Relaxed crystal structures

Pb3CdI8 (R-3m), relaxed in r2SCAN+rVV10:
{"group": "R-3m", "cell": {"a": 4.458, "c": 84.724}, "sites": [["Pb", "3a", 0, 0, 0], ["Pb", "6c", 0, 0, 0.0849], ["Cd", "3b", 0, 0, 0.5], ["I", "6c", 0, 0, 0.1859], ["I", "6c", 0, 0, 0.2713], ["I", "6c", 0, 0, 0.3562], ["I", "6c", 0, 0, 0.4411]]}

PbCdI4 (I41/a), relaxed in r2SCAN+rVV10:
{"group": "I4_1/a", "origin": 1, "cell": {"a": 7.542, "c": 16.398}, "sites": [["Cd", "4a", 0, 0, 0], ["Pb", "4b", 0, 0, 0.5], ["I", "16f", 0.2699, 0.1779, 0.0855]]}

PbCdBr4 (I41/a), relaxed in r2SCAN+rVV10:
{"group": "I4_1/a", "origin": 1, "cell": {"a": 7.041, "c": 15.108}, "sites": [["Cd", "4a", 0, 0, 0], ["Pb", "4b", 0, 0, 0.5], ["Br", "16f", 0.2651, 0.1809, 0.0883]]}

Pb3CdI8 (P3m1), relaxed in r2SCAN+rVV10:
{"group": "P3m1", "cell": {"a": 4.516, "c": 28.594}, "sites": [["Cd", "1c", "2/3", "1/3", 0.0408], ["Pb", "1a", 0, 0, 0.3102], ["Pb", "1a", 0, 0, 0.5586], ["Pb", "1a", 0, 0, 0.807], ["I", "1b", "1/3", "2/3", -0.0087], ["I", "1c", "2/3", "1/3", 0.132], ["I", "1b", "1/3", "2/3", 0.2442], ["I", "1c", "2/3", "1/3", 0.3777], ["I", "1b", "1/3", "2/3", 0.4927], ["I", "1c", "2/3", "1/3", 0.626], ["I", "1b", "1/3", "2/3", 0.741], ["I", "1c", "2/3", "1/3", 0.8744]]}

Pb2CdZnBr8 (I-4), relaxed in r2SCAN+rVV10:
{"group": "I-4", "cell": {"a": 6.923, "c": 15.156}, "sites": [["Cd", "2a", 0, 0, 0], ["Zn", "2c", 0, 0.5, 0.25], ["Pb", "2b", 0, 0, 0.5], ["Pb", "2d", 0, 0.5, 0.75], ["Br", "8g", 0.2783, 0.1723, 0.0863], ["Br", "8g", 0.8277, 0.7448, 0.3339]]}

TlPbCdBr5 (P21/c), relaxed in r2SCAN+rVV10:
{"group": "P2_1/c", "cell": {"a": 15.407, "b": 8.195, "c": 8.359, "beta": 103.31}, "sites": [["Tl", "4e", 0.1124, 0.2132, 0.4365], ["Pb", "4e", 0.5684, 0.5316, 0.2218], ["Cd", "4e", 0.2146, 0.76, 0.4761], ["Br", "4e", 0.2321, 0.5081, 0.7124], ["Br", "4e", 0.2169, 0.5312, 0.2363], ["Br", "4e", 0.402, 0.7408, 0.5276], ["Br", "4e", 0.0399, 0.8208, 0.3682], ["Br", "4e", 0.3822, 0.3094, 0.0701]]}

PbCdBr4 (P2/c), relaxed in r2SCAN+rVV10:
{"group": "P2/c", "cell": {"a": 6.922, "b": 7.416, "c": 7.289, "beta": 100.4}, "sites": [["Pb", "2e", 0, 0.7883, 0.25], ["Cd", "2f", 0.5, 0.347, 0.25], ["Br", "4g", 0.2557, 0.423, 0.5045], ["Br", "4g", 0.2523, 0.075, 0.1001]]}

PbCdBr4 (P2/c), relaxed in r2SCAN+rVV10:
{"group": "P2/c", "cell": {"a": 6.345, "b": 8.483, "c": 7.168, "beta": 88.25}, "sites": [["Cd", "2e", 0, 0.1187, 0.25], ["Pb", "2e", 0, 0.6286, 0.25], ["Br", "4g", 0.2482, 0.1087, 0.5669], ["Br", "4g", 0.261, 0.6469, 0.5947]]}
